Relaxed structures from a DFT study of these cases:
- trimethylaluminium adsorbed on a full inhibitor layer of (dimethylamino)trimethylsilane (bound by SiMe3(NMe2) → SiC5H14N* + ½ H2; 1.9 per nm²) on bare Ru(0001)
- the reaction AlMe3 → AlMe2* + Me* (AlMe3 = trimethylaluminium) at a full inhibitor layer of (dimethylamino)trimethylsilane (bound by SiMe3(NMe2) → SiC5H14N* + ½ H2; 1.9 per nm²) on bare Ru(0001)
- the reaction AlMe3 → C3H8Al* + H* (by C-H scission; AlMe3 = trimethylaluminium) at a full inhibitor layer of (dimethylamino)trimethylsilane (bound by SiMe3(NMe2) → SiC5H14N* + ½ H2; 1.9 per nm²) on bare Ru(0001)
- the reaction [C5H14NSi]* + AlMe3 → Me* + [C5H14NSi]AlMe2* (AlMe3 = trimethylaluminium) at a full inhibitor layer of (dimethylamino)trimethylsilane (bound by SiMe3(NMe2) → SiC5H14N* + ½ H2; 1.9 per nm²) on bare Ru(0001)
- trimethylaluminium adsorbed on a full inhibitor layer of (dimethylamino)trimethylsilane (bound by SiMe3(NMe2) → SiC5H14N* + ½ H2; 1.9 per nm²), less one molecule per cell, on bare Ru(0001)
- the reaction AlMe3 → AlMe2* + Me* (AlMe3 = trimethylaluminium) at a full inhibitor layer of (dimethylamino)trimethylsilane (bound by SiMe3(NMe2) → SiC5H14N* + ½ H2; 1.9 per nm²), less one molecule per cell, on bare Ru(0001)

They can include metastable forms and reference structures, such as a clean host or a free molecule. Learned potentials proposed many of the starting structures, and made any amorphous part.

A slab (AlC18H51N3Ru100Si3), relaxed in r2SCAN+rVV10 with the first 50 atoms held:
176
Lattice="13.485 0 0 -6.7425 11.6784 0 0 0 27.5" pbc="T T F"
Ru 0 1.557 6
Ru 2.697 1.557 6
Ru 5.394 1.557 6
Ru 8.091 1.557 6
Ru 10.788 1.557 6
Ru -1.349 3.893 6
Ru 1.348 3.893 6
Ru 4.045 3.893 6
Ru 6.742 3.893 6
Ru 9.439 3.893 6
Ru -2.697 6.229 6
Ru 0 6.229 6
Ru 2.697 6.229 6
Ru 5.394 6.229 6
Ru 8.091 6.229 6
Ru -4.046 8.564 6
Ru -1.349 8.564 6
Ru 1.348 8.564 6
Ru 4.045 8.564 6
Ru 6.742 8.564 6
Ru -5.394 10.9 6
Ru -2.697 10.9 6
Ru 0 10.9 6
Ru 2.697 10.9 6
Ru 5.394 10.9 6
Ru 1.348 0.779 8.126
Ru 4.045 0.779 8.126
Ru 6.742 0.779 8.126
Ru 9.439 0.779 8.126
Ru 12.136 0.779 8.126
Ru 0 3.114 8.126
Ru 2.697 3.114 8.126
Ru 5.394 3.114 8.126
Ru 8.091 3.114 8.126
Ru 10.788 3.114 8.126
Ru -1.349 5.45 8.126
Ru 1.348 5.45 8.126
Ru 4.045 5.45 8.126
Ru 6.742 5.45 8.126
Ru 9.439 5.45 8.126
Ru -2.697 7.786 8.126
Ru 0 7.786 8.126
Ru 2.697 7.786 8.126
Ru 5.394 7.786 8.126
Ru 8.091 7.786 8.126
Ru -4.046 10.121 8.126
Ru -1.349 10.121 8.126
Ru 1.348 10.121 8.126
Ru 4.045 10.121 8.126
Ru 6.742 10.121 8.126
Ru 0.002 1.562 10.241
Ru 2.692 1.561 10.243
Ru -1.346 3.895 10.25
Ru 1.348 3.893 10.247
Ru 4.046 3.896 10.243
Ru 6.737 8.567 10.25
Ru -5.401 10.921 10.228
Ru 5.399 1.56 10.253
Ru 8.093 1.557 10.257
Ru 10.78 1.558 10.251
Ru 6.739 3.902 10.252
Ru 9.444 3.894 10.256
Ru -2.693 6.226 10.254
Ru 0.003 6.222 10.253
Ru 2.697 6.227 10.255
Ru 5.403 6.226 10.264
Ru 8.074 6.233 10.258
Ru -4.058 8.562 10.254
Ru -1.339 8.563 10.265
Ru 1.347 8.567 10.262
Ru 4.039 8.562 10.251
Ru -2.682 10.895 10.252
Ru 0.01 10.89 10.254
Ru 2.694 10.893 10.257
Ru 5.388 10.894 10.26
Ru 4.062 0.809 12.281
Ru 6.724 0.805 12.282
Ru 9.464 0.798 12.292
Ru 12.1 0.787 12.292
Ru 0.001 3.126 12.303
Ru 2.705 3.115 12.294
Ru 5.371 3.086 12.288
Ru 8.1 3.085 12.293
Ru 10.791 3.118 12.298
Ru -1.355 5.426 12.296
Ru 1.367 5.429 12.299
Ru 4.011 5.449 12.294
Ru 9.472 5.431 12.281
Ru 0.009 7.743 12.324
Ru -2.689 7.775 12.283
Ru 2.719 7.753 12.286
Ru 5.375 7.793 12.306
Ru 8.13 7.76 12.342
Ru -1.364 10.13 12.346
Ru 4.057 10.112 12.288
Ru 6.748 10.139 12.317
Ru -4.066 10.156 12.28
Ru 1.348 0.774 12.353
Ru 6.742 5.413 12.401
Ru 1.365 10.133 12.392
C -5.396 11.17 14.073
H -4.468 10.529 14.235
H 7.228 10.44 14.26
H 12.25 0.51 14.438
H 0.383 7.156 14.364
C 8.66 7.522 14.412
H 0.312 2.663 14.492
C -1.584 10.171 14.475
H 9.115 0.452 14.641
H 7.658 3.258 14.552
H -3.94 6.884 14.596
H 5.049 7.792 14.557
N 6.814 5.203 14.682
N 1.418 10.235 14.678
H 7.346 0.515 14.823
H 5.321 3.71 14.829
H 8.845 4.563 14.832
H -4.574 8.498 14.849
H -2.432 9.543 14.788
H 3.517 10.006 14.77
H -1.8 11.192 14.811
H 4.705 5.37 14.888
H 2.606 8.491 14.897
H 2.745 2.427 15.14
C 7.839 4.215 15.08
C 1.505 11.642 15.116
C 5.522 4.719 15.212
C 2.614 9.543 15.195
C 0.02 7.643 15.295
Si -0.113 9.503 15.348
Si 7.255 6.825 15.378
C 5.7 7.858 15.447
C 12.21 0.57 15.544
C -0.076 2.672 15.53
H -1.077 3.099 15.522
H -0.962 7.208 15.506
H 5.956 8.913 15.572
Si 1.436 0.394 15.742
H 3.779 1.102 15.653
H 11.285 1.083 15.815
C 2.833 1.611 15.861
H 5.44 11.23 15.934
N -0.113 1.296 16.085
H 0.586 3.3 16.126
H 0.716 7.288 16.062
H 8.377 0.033 16.205
H 7.789 4.004 16.156
H 5.539 4.672 16.311
H 5.082 7.56 16.301
H 2.677 9.615 16.291
H -4.138 10.235 16.83
H 2.884 2.023 16.873
H 7.609 9.97 16.958
C -5.096 10.73 17.022
H 8.728 6.026 17.248
C 7.772 6.548 17.163
C -0.18 9.953 17.173
H 10.637 2.746 17.296
H -0.427 11.005 17.333
H 7.894 7.524 17.643
H -0.975 9.362 17.638
H 7.031 5.997 17.749
H 0.741 9.732 17.719
H -1.666 3.967 17.757
C 11.45 2.965 18
H -5.081 11.115 18.042
Al -0.621 1.572 18.11
H 4.404 11.3 18.206
H 1.441 3.128 18.519
H 5.996 10.622 18.538
C 5.37 11.506 18.684
C 1.038 2.219 18.979
H 10.976 3.044 18.986
H 1.863 1.506 19.059
H 5.164 11.554 19.76
H 0.782 2.499 20.008

A slab (AlC18H51N3Ru100Si3), relaxed in r2SCAN+rVV10 with the first 50 atoms held:
176
Lattice="13.485 0 0 -6.7425 11.6784 0 0 0 27.5" pbc="T T F"
Ru 0 1.557 6
Ru 2.697 1.557 6
Ru 5.394 1.557 6
Ru 8.091 1.557 6
Ru 10.788 1.557 6
Ru -1.349 3.893 6
Ru 1.348 3.893 6
Ru 4.045 3.893 6
Ru 6.742 3.893 6
Ru 9.439 3.893 6
Ru -2.697 6.229 6
Ru 0 6.229 6
Ru 2.697 6.229 6
Ru 5.394 6.229 6
Ru 8.091 6.229 6
Ru -4.046 8.564 6
Ru -1.349 8.564 6
Ru 1.348 8.564 6
Ru 4.045 8.564 6
Ru 6.742 8.564 6
Ru -5.394 10.9 6
Ru -2.697 10.9 6
Ru 0 10.9 6
Ru 2.697 10.9 6
Ru 5.394 10.9 6
Ru 1.348 0.779 8.126
Ru 4.045 0.779 8.126
Ru 6.742 0.779 8.126
Ru 9.439 0.779 8.126
Ru 12.136 0.779 8.126
Ru 0 3.114 8.126
Ru 2.697 3.114 8.126
Ru 5.394 3.114 8.126
Ru 8.091 3.114 8.126
Ru 10.788 3.114 8.126
Ru -1.349 5.45 8.126
Ru 1.348 5.45 8.126
Ru 4.045 5.45 8.126
Ru 6.742 5.45 8.126
Ru 9.439 5.45 8.126
Ru -2.697 7.786 8.126
Ru 0 7.786 8.126
Ru 2.697 7.786 8.126
Ru 5.394 7.786 8.126
Ru 8.091 7.786 8.126
Ru -4.046 10.121 8.126
Ru -1.349 10.121 8.126
Ru 1.348 10.121 8.126
Ru 4.045 10.121 8.126
Ru 6.742 10.121 8.126
Ru 0.005 1.557 10.243
Ru 2.691 1.558 10.239
Ru 5.399 1.556 10.25
Ru 1.349 3.893 10.248
Ru 4.044 3.893 10.241
Ru 0.005 6.228 10.247
Ru -1.329 8.558 10.227
Ru 6.737 8.569 10.238
Ru -5.396 10.917 10.225
Ru 8.094 1.554 10.254
Ru 10.785 1.561 10.257
Ru -1.35 3.893 10.252
Ru 6.741 3.901 10.25
Ru 9.443 3.895 10.264
Ru -2.69 6.223 10.254
Ru 2.697 6.224 10.254
Ru 5.403 6.228 10.264
Ru 8.071 6.23 10.262
Ru -4.056 8.562 10.26
Ru 1.354 8.563 10.255
Ru 4.04 8.56 10.252
Ru -2.696 10.905 10.251
Ru 0.015 10.898 10.262
Ru 2.696 10.899 10.258
Ru 5.392 10.898 10.263
Ru 4.078 0.801 12.286
Ru 6.724 0.798 12.29
Ru 9.467 0.803 12.296
Ru 12.102 0.793 12.294
Ru 0.004 3.123 12.305
Ru 2.692 3.112 12.289
Ru 5.367 3.079 12.275
Ru 8.108 3.082 12.291
Ru 10.799 3.112 12.308
Ru -1.329 5.409 12.297
Ru 1.346 5.441 12.297
Ru 4.014 5.447 12.292
Ru 9.451 5.473 12.323
Ru 8.121 7.729 12.337
Ru -2.657 7.801 12.279
Ru -0.006 7.799 12.347
Ru 2.721 7.752 12.289
Ru 5.377 7.799 12.299
Ru -4.064 10.145 12.303
Ru -1.346 10.121 12.306
Ru 4.066 10.115 12.29
Ru 6.749 10.13 12.321
Ru 1.358 0.766 12.365
Ru 6.699 5.394 12.404
Ru 1.398 10.127 12.395
C -5.359 11.077 14.023
C -1.038 8.654 14.057
C 8.858 6.95 14.202
H -1.412 9.747 14.182
H -4.463 10.341 14.167
H 7.218 10.41 14.239
H 9.403 5.945 14.273
H 0.494 2.593 14.547
H -1.862 8.064 14.502
H 12.341 0.631 14.646
H 7.021 3.043 14.639
N 6.657 5.125 14.703
H -3.911 7.635 14.676
H 5.399 8 14.664
N 1.433 10.12 14.721
H 8.362 0.542 14.811
H 8.486 4.032 14.841
H 3.445 10.739 14.841
H 4.888 3.983 14.873
H 4.627 5.735 14.864
H 2.044 6.941 14.86
H 3.217 8.983 14.913
H -0.053 11.637 14.871
H 3.058 2.216 15.09
C 7.435 3.938 15.127
H 4.004 0.748 15.24
C 5.286 4.941 15.225
C 2.807 9.939 15.239
C 0.967 11.437 15.214
Si 7.421 6.636 15.337
Si 0.357 8.763 15.294
C 6.078 7.918 15.526
C 0.266 2.614 15.628
C 1.334 7.216 15.646
Si 1.662 0.246 15.698
C 12.448 0.583 15.744
C 3.179 1.313 15.693
H 0.627 6.384 15.728
H 6.518 8.906 15.672
H -0.699 3.099 15.769
H 1.041 3.194 16.13
H 5.692 11.215 16.05
H 11.59 1.093 16.188
N 0.218 1.235 16.181
H 7.374 3.794 16.214
H 5.278 4.935 16.325
H 2.828 9.991 16.338
H 0.997 11.484 16.31
H 5.471 7.687 16.408
H 1.865 7.306 16.599
H -4.102 9.858 16.568
H 3.464 1.59 16.71
C -0.394 9.271 16.94
H -1.068 10.127 16.856
C -4.858 10.554 16.949
H 8.911 5.629 17.09
C 8.062 6.316 17.071
H 7.714 9.987 17.138
H -0.977 8.429 17.323
H 8.401 7.266 17.498
H 7.292 5.926 17.741
H 0.361 9.507 17.695
H 11.211 2.784 17.752
H -4.51 10.939 17.908
H -0.984 3.947 18.04
Al 0.007 1.523 18.255
C -1.362 2.961 18.333
H 2.206 2.969 18.309
H 5.417 10.915 18.344
H 2.567 1.355 18.919
C 1.792 2.126 18.874
C 6.095 11.479 18.994
H 6.885 10.79 19.303
H -1.689 3.057 19.376
H 12.256 0.024 19.898
H 1.672 2.489 19.902

A slab (C15H42N3Ru100Si3), relaxed in r2SCAN+rVV10 with the first 50 atoms held:
163
Lattice="13.485 0 0 -6.7425 11.6784 0 0 0 25" pbc="T T F"
Ru 0 1.557 6
Ru 2.697 1.557 6
Ru 5.394 1.557 6
Ru 8.091 1.557 6
Ru 10.788 1.557 6
Ru -1.349 3.893 6
Ru 1.348 3.893 6
Ru 4.045 3.893 6
Ru 6.742 3.893 6
Ru 9.439 3.893 6
Ru -2.697 6.229 6
Ru 0 6.229 6
Ru 2.697 6.229 6
Ru 5.394 6.229 6
Ru 8.091 6.229 6
Ru -4.046 8.564 6
Ru -1.349 8.564 6
Ru 1.348 8.564 6
Ru 4.045 8.564 6
Ru 6.742 8.564 6
Ru -5.394 10.9 6
Ru -2.697 10.9 6
Ru 0 10.9 6
Ru 2.697 10.9 6
Ru 5.394 10.9 6
Ru 1.348 0.779 8.126
Ru 4.045 0.779 8.126
Ru 6.742 0.779 8.126
Ru 9.439 0.779 8.126
Ru 12.136 0.779 8.126
Ru 0 3.114 8.126
Ru 2.697 3.114 8.126
Ru 5.394 3.114 8.126
Ru 8.091 3.114 8.126
Ru 10.788 3.114 8.126
Ru -1.349 5.45 8.126
Ru 1.348 5.45 8.126
Ru 4.045 5.45 8.126
Ru 6.742 5.45 8.126
Ru 9.439 5.45 8.126
Ru -2.697 7.786 8.126
Ru 0 7.786 8.126
Ru 2.697 7.786 8.126
Ru 5.394 7.786 8.126
Ru 8.091 7.786 8.126
Ru -4.046 10.121 8.126
Ru -1.349 10.121 8.126
Ru 1.348 10.121 8.126
Ru 4.045 10.121 8.126
Ru 6.742 10.121 8.126
Ru 0.005 1.557 10.249
Ru 2.69 1.557 10.24
Ru 5.399 1.557 10.249
Ru 4.045 3.893 10.24
Ru 6.74 3.901 10.25
Ru 0.005 6.227 10.245
Ru -1.329 8.559 10.227
Ru 6.737 8.571 10.237
Ru -5.395 10.915 10.221
Ru 8.094 1.554 10.253
Ru 10.786 1.562 10.256
Ru -1.35 3.893 10.252
Ru 1.348 3.893 10.251
Ru 9.444 3.895 10.265
Ru -2.689 6.222 10.254
Ru 2.696 6.224 10.253
Ru 5.403 6.228 10.263
Ru 8.071 6.229 10.261
Ru -4.056 8.561 10.257
Ru 1.354 8.564 10.255
Ru 4.041 8.561 10.251
Ru -2.696 10.904 10.251
Ru 0.015 10.898 10.261
Ru 2.696 10.899 10.257
Ru 5.393 10.901 10.268
Ru 4.078 0.801 12.288
Ru 6.725 0.799 12.289
Ru 9.465 0.804 12.295
Ru 12.1 0.789 12.302
Ru 0.009 3.125 12.318
Ru 2.697 3.11 12.29
Ru 5.367 3.078 12.276
Ru 8.11 3.08 12.289
Ru 10.79 3.117 12.307
Ru -1.331 5.413 12.296
Ru 1.348 5.447 12.294
Ru 4.013 5.448 12.291
Ru 9.45 5.472 12.324
Ru 8.12 7.728 12.335
Ru -2.658 7.801 12.277
Ru -0.006 7.798 12.348
Ru 2.721 7.754 12.288
Ru 5.377 7.801 12.297
Ru -4.059 10.14 12.302
Ru -1.346 10.12 12.306
Ru 4.066 10.115 12.29
Ru 6.751 10.131 12.325
Ru 1.362 0.771 12.368
Ru 6.697 5.395 12.402
Ru 1.398 10.129 12.395
C -5.345 11.039 13.991
C -1.034 8.652 14.061
C 8.85 6.956 14.207
H -1.411 9.744 14.186
H -4.453 10.309 14.171
H 7.216 10.388 14.217
H 9.389 5.949 14.28
H -0.09 2.981 14.505
H -1.858 8.06 14.505
H 12.004 0.928 14.742
H 6.997 3.056 14.681
N 6.642 5.139 14.711
H -3.919 7.643 14.68
H 5.365 8.011 14.65
N 1.427 10.133 14.727
H 8.325 0.557 14.814
H 8.465 4.041 14.849
H 4.869 4.003 14.871
H 4.613 5.755 14.859
H 2.088 6.968 14.852
H 3.231 9.028 14.913
H 3.427 10.788 14.87
H -0.081 11.629 14.866
H 3.254 2.073 15.033
C 7.418 3.957 15.15
C 5.268 4.96 15.225
C 0.94 11.442 15.215
Si 7.398 6.658 15.322
Si 0.369 8.762 15.284
C 2.801 9.971 15.25
H 4.001 0.546 15.456
C 0.285 2.798 15.548
C 6.057 7.943 15.502
Si 1.566 0.327 15.62
H 1.297 3.198 15.597
C 1.365 7.225 15.632
H 6.506 8.931 15.616
C 3.189 1.231 15.726
H 0.67 6.38 15.694
C 12.385 0.872 15.788
N 0.237 1.408 15.898
H 5.607 11.502 16.096
H -0.371 3.39 16.197
H 7.366 3.835 16.24
H 5.254 4.956 16.326
H 0.964 11.491 16.312
H 11.68 1.442 16.406
H 5.464 7.734 16.4
H 2.812 10.006 16.351
H 1.885 7.312 16.592
H 3.366 1.585 16.746
H -4.478 9.933 16.805
C -0.375 9.246 16.944
H -1.064 10.09 16.872
C -5.197 10.734 17.004
H 8.865 5.694 17.122
C 8.009 6.369 17.078
H 7.311 10.27 17.151
H -0.941 8.391 17.325
H 8.325 7.33 17.497
H 7.229 5.975 17.736
H 0.384 9.488 17.694
H -4.917 11.209 17.948

A slab (AlC18H51N3Ru100Si3), relaxed in r2SCAN+rVV10 with the first 50 atoms held:
176
Lattice="13.485 0 0 -6.7425 11.6784 0 0 0 27.5" pbc="T T F"
Ru 0 1.557 6
Ru 2.697 1.557 6
Ru 5.394 1.557 6
Ru 8.091 1.557 6
Ru 10.788 1.557 6
Ru -1.349 3.893 6
Ru 1.348 3.893 6
Ru 4.045 3.893 6
Ru 6.742 3.893 6
Ru 9.439 3.893 6
Ru -2.697 6.229 6
Ru 0 6.229 6
Ru 2.697 6.229 6
Ru 5.394 6.229 6
Ru 8.091 6.229 6
Ru -4.046 8.564 6
Ru -1.349 8.564 6
Ru 1.348 8.564 6
Ru 4.045 8.564 6
Ru 6.742 8.564 6
Ru -5.394 10.9 6
Ru -2.697 10.9 6
Ru 0 10.9 6
Ru 2.697 10.9 6
Ru 5.394 10.9 6
Ru 1.348 0.779 8.126
Ru 4.045 0.779 8.126
Ru 6.742 0.779 8.126
Ru 9.439 0.779 8.126
Ru 12.136 0.779 8.126
Ru 0 3.114 8.126
Ru 2.697 3.114 8.126
Ru 5.394 3.114 8.126
Ru 8.091 3.114 8.126
Ru 10.788 3.114 8.126
Ru -1.349 5.45 8.126
Ru 1.348 5.45 8.126
Ru 4.045 5.45 8.126
Ru 6.742 5.45 8.126
Ru 9.439 5.45 8.126
Ru -2.697 7.786 8.126
Ru 0 7.786 8.126
Ru 2.697 7.786 8.126
Ru 5.394 7.786 8.126
Ru 8.091 7.786 8.126
Ru -4.046 10.121 8.126
Ru -1.349 10.121 8.126
Ru 1.348 10.121 8.126
Ru 4.045 10.121 8.126
Ru 6.742 10.121 8.126
Ru 2.705 1.558 10.235
Ru 8.078 1.555 10.231
Ru 10.804 1.552 10.234
Ru 9.44 3.891 10.244
Ru -2.7 6.221 10.242
Ru -0.004 6.221 10.232
Ru 6.749 8.546 10.249
Ru 1.353 8.579 10.218
Ru -2.681 10.891 10.229
Ru 0.009 10.896 10.249
Ru 2.685 10.904 10.248
Ru 0.014 1.572 10.264
Ru 5.391 1.558 10.264
Ru -1.338 3.896 10.252
Ru 1.342 3.882 10.263
Ru 4.046 3.899 10.254
Ru 6.732 3.902 10.259
Ru 2.704 6.225 10.258
Ru 5.406 6.213 10.267
Ru 8.078 6.22 10.256
Ru -4.056 8.551 10.254
Ru -1.347 8.568 10.251
Ru 4.027 8.562 10.256
Ru -5.382 10.909 10.253
Ru 5.381 10.904 10.252
Ru 6.773 10.115 12.249
Ru 1.297 0.786 12.326
Ru 4.057 0.759 12.319
Ru 6.772 0.773 12.296
Ru 9.44 0.843 12.279
Ru 12.156 0.78 12.318
Ru 2.715 3.124 12.295
Ru 5.361 3.094 12.285
Ru 8.096 3.081 12.282
Ru 10.78 3.115 12.273
Ru 1.373 5.426 12.277
Ru 4.02 5.434 12.293
Ru -1.37 5.481 12.275
Ru 9.483 5.45 12.271
Ru -2.692 7.747 12.276
Ru -0.013 7.782 12.307
Ru 2.665 7.762 12.314
Ru 5.361 7.784 12.308
Ru -4.019 10.119 12.291
Ru -0.034 3.172 12.403
Ru 6.755 5.399 12.4
Ru 8.103 7.764 12.363
Ru -1.381 10.143 12.362
Ru 1.314 10.073 12.431
Ru 4.116 10.062 12.378
C 1.209 8.601 14.04
C -2.614 10.756 14.034
H 3.999 0.197 14.243
C 0.295 0.5 14.205
H 0.338 7.849 14.168
H 5.342 8.122 14.154
C 4.85 9.169 14.186
H -3.702 10.362 14.157
H 12.642 0.539 14.28
H 7.726 3.066 14.327
H 2.114 7.977 14.312
Al 2.771 11.187 14.255
C 8.134 7.869 14.517
H 8.958 4.373 14.604
H 2.897 3.062 14.66
N -0.21 3.32 14.719
H 5.498 3.452 14.684
H -2.197 4.016 14.659
N 6.928 5.01 14.697
H 5.62 9.755 14.703
H -6.205 11.208 14.665
H 1.314 4.799 14.833
H -4.298 7.942 14.813
H 7.67 8.827 14.794
H 6.057 0.903 14.889
H 11.43 2.264 14.904
C 7.975 3.997 14.897
H -0.349 5.418 14.881
H -1.988 7.785 14.932
H 4.067 8.958 14.922
H 1.02 9.236 14.917
H 4.823 5.057 15.001
C -1.618 3.23 15.165
C 5.677 4.409 15.201
C 0.308 4.609 15.221
Si 0.747 1.911 15.329
C 2.518 2.474 15.51
H 3.189 1.62 15.617
Si 7.379 6.558 15.577
Si -2.068 10.152 15.741
H 8.024 3.658 15.942
C -1.784 8.305 15.876
C 6.25 0.72 15.953
H 4.922 7.079 15.967
H -0.745 8.088 16.134
H 7.273 1.054 16.157
H -1.702 3.385 16.25
C 3.061 11.105 16.199
H 5.742 4.194 16.278
H 0.335 4.625 16.322
N -0.628 10.988 16.266
H 2.616 3.094 16.409
H 4.138 11.051 16.393
H 5.571 1.363 16.543
H 9.605 5.809 16.462
C 5.851 7.085 16.536
H -2.425 7.871 16.647
H -4.424 10.111 16.568
H 9.421 0.313 16.711
H 2.604 10.227 16.666
C 8.64 6.086 16.893
H 6 8.101 16.913
C -3.486 10.553 16.921
H -3.644 11.628 17.034
H 12.617 1.15 17.094
C 0.16 1.52 17.073
H 5.716 6.427 17.399
H 0.797 0.737 17.494
H 8.803 6.97 17.518
H 8.311 5.277 17.551
H 0.224 2.384 17.741
C -0.27 10.728 17.655
H 0.764 11.03 17.841
H -0.353 9.662 17.881
H -3.289 10.145 17.917
H -0.91 11.275 18.367

A slab (AlC18H51N3Ru100Si3), relaxed in r2SCAN+rVV10 with the first 50 atoms held:
176
Lattice="13.485 0 0 -6.7425 11.6784 0 0 0 27.5" pbc="T T F"
Ru 0 1.557 6
Ru 2.697 1.557 6
Ru 5.394 1.557 6
Ru 8.091 1.557 6
Ru 10.788 1.557 6
Ru -1.349 3.893 6
Ru 1.348 3.893 6
Ru 4.045 3.893 6
Ru 6.742 3.893 6
Ru 9.439 3.893 6
Ru -2.697 6.229 6
Ru 0 6.229 6
Ru 2.697 6.229 6
Ru 5.394 6.229 6
Ru 8.091 6.229 6
Ru -4.046 8.564 6
Ru -1.349 8.564 6
Ru 1.348 8.564 6
Ru 4.045 8.564 6
Ru 6.742 8.564 6
Ru -5.394 10.9 6
Ru -2.697 10.9 6
Ru 0 10.9 6
Ru 2.697 10.9 6
Ru 5.394 10.9 6
Ru 1.348 0.779 8.126
Ru 4.045 0.779 8.126
Ru 6.742 0.779 8.126
Ru 9.439 0.779 8.126
Ru 12.136 0.779 8.126
Ru 0 3.114 8.126
Ru 2.697 3.114 8.126
Ru 5.394 3.114 8.126
Ru 8.091 3.114 8.126
Ru 10.788 3.114 8.126
Ru -1.349 5.45 8.126
Ru 1.348 5.45 8.126
Ru 4.045 5.45 8.126
Ru 6.742 5.45 8.126
Ru 9.439 5.45 8.126
Ru -2.697 7.786 8.126
Ru 0 7.786 8.126
Ru 2.697 7.786 8.126
Ru 5.394 7.786 8.126
Ru 8.091 7.786 8.126
Ru -4.046 10.121 8.126
Ru -1.349 10.121 8.126
Ru 1.348 10.121 8.126
Ru 4.045 10.121 8.126
Ru 6.742 10.121 8.126
Ru 5.389 1.566 10.235
Ru 8.094 1.553 10.249
Ru 10.795 1.561 10.247
Ru -2.701 6.222 10.248
Ru 0.007 6.231 10.239
Ru 6.744 8.55 10.244
Ru -4.06 8.555 10.246
Ru -1.333 8.567 10.248
Ru 1.346 8.568 10.22
Ru 4.041 8.556 10.245
Ru -2.681 10.892 10.226
Ru 0.007 10.894 10.242
Ru 5.396 10.9 10.225
Ru 0.004 1.572 10.28
Ru 2.691 1.558 10.261
Ru -1.342 3.889 10.251
Ru 1.339 3.886 10.265
Ru 4.047 3.904 10.253
Ru 6.742 3.9 10.252
Ru 9.445 3.896 10.252
Ru 2.704 6.219 10.254
Ru 5.399 6.221 10.256
Ru 8.082 6.226 10.255
Ru -5.39 10.908 10.259
Ru 2.68 10.894 10.253
Ru 12.128 0.741 12.309
Ru 4.076 0.776 12.307
Ru 6.748 0.813 12.302
Ru 9.433 0.804 12.303
Ru 2.731 3.138 12.301
Ru 5.387 3.101 12.279
Ru 8.104 3.079 12.286
Ru 10.769 3.125 12.283
Ru 4.033 5.444 12.288
Ru 9.474 5.44 12.275
Ru -1.367 5.487 12.28
Ru 1.37 5.457 12.279
Ru -2.677 7.764 12.274
Ru -0.038 7.771 12.278
Ru 2.684 7.783 12.326
Ru 5.395 7.757 12.291
Ru 8.109 7.79 12.349
Ru -4.011 10.123 12.279
Ru 4.09 10.139 12.279
Ru 6.721 10.12 12.291
Ru 1.348 0.807 12.376
Ru -0.023 3.166 12.407
Ru 6.758 5.427 12.397
Ru -1.353 10.12 12.366
Ru 1.385 10.052 12.449
C -2.563 10.757 14.014
C 5.339 10.807 14.005
H 4.08 0.204 14.203
H 2.522 7.944 14.179
H -3.629 10.362 14.18
C 1.948 8.958 14.254
H 12.155 0.165 14.396
H 6.252 10.271 14.36
Al 0.975 11.61 14.399
C 1.348 0.828 14.544
H 4.88 7.899 14.544
C 8.356 7.867 14.482
H 4.487 10.34 14.524
H 7.969 3.448 14.605
H 11.175 3.506 14.604
H 3.024 3.761 14.64
N -0.195 3.429 14.724
H 0.894 5.259 14.745
N 6.881 5.268 14.702
H -0.874 5.433 14.73
H 9.992 1.002 14.784
H 5.588 3.606 14.776
H 8.973 4.904 14.813
H -4.131 7.491 14.751
H 1.08 8.622 14.83
H 8.308 8.913 14.817
H 0.668 0.061 14.921
H 2.341 0.515 14.88
H 4.78 5.172 14.909
H 2.622 9.491 14.935
H -0.841 7.995 14.955
H 11.837 1.929 15.086
C 8.027 4.432 15.102
C -0.041 4.837 15.131
C -1.525 3.003 15.195
C 5.666 4.612 15.21
Si 7.078 6.932 15.402
C 9.248 0.61 15.492
H 5.338 1.358 15.46
Si 1.09 2.385 15.466
C 5.402 7.747 15.504
C 2.655 3.388 15.607
Si -1.822 10.206 15.627
C -1.391 8.404 15.804
H -2.339 7.857 15.85
H 3.436 2.743 16.023
H 5.526 8.731 15.965
N -0.356 11.258 15.965
H 8.991 1.46 16.136
H 4.722 7.168 16.136
H 3.023 11.546 16.111
H 8.027 4.255 16.188
H -0.053 4.936 16.229
C 5.93 0.963 16.287
H -1.676 3.27 16.25
H 2.545 4.252 16.268
H 5.687 4.518 16.308
H 6.799 1.612 16.418
H -0.855 8.197 16.734
H 0.884 9.803 16.892
H -3.901 9.88 16.856
C -3.051 10.554 17.007
H -3.448 11.57 16.989
C 0.378 10.733 17.147
H 5.344 0.974 17.21
C 0.55 2.03 17.239
C 7.608 6.706 17.201
H -0.314 1.364 17.287
H 8.632 6.338 17.291
H 1.125 11.46 17.461
H 7.573 7.685 17.689
H 1.374 1.529 17.756
H 0.315 2.934 17.808
H 6.955 6.04 17.773
H -2.656 10.352 18.006
H -0.306 10.552 17.983
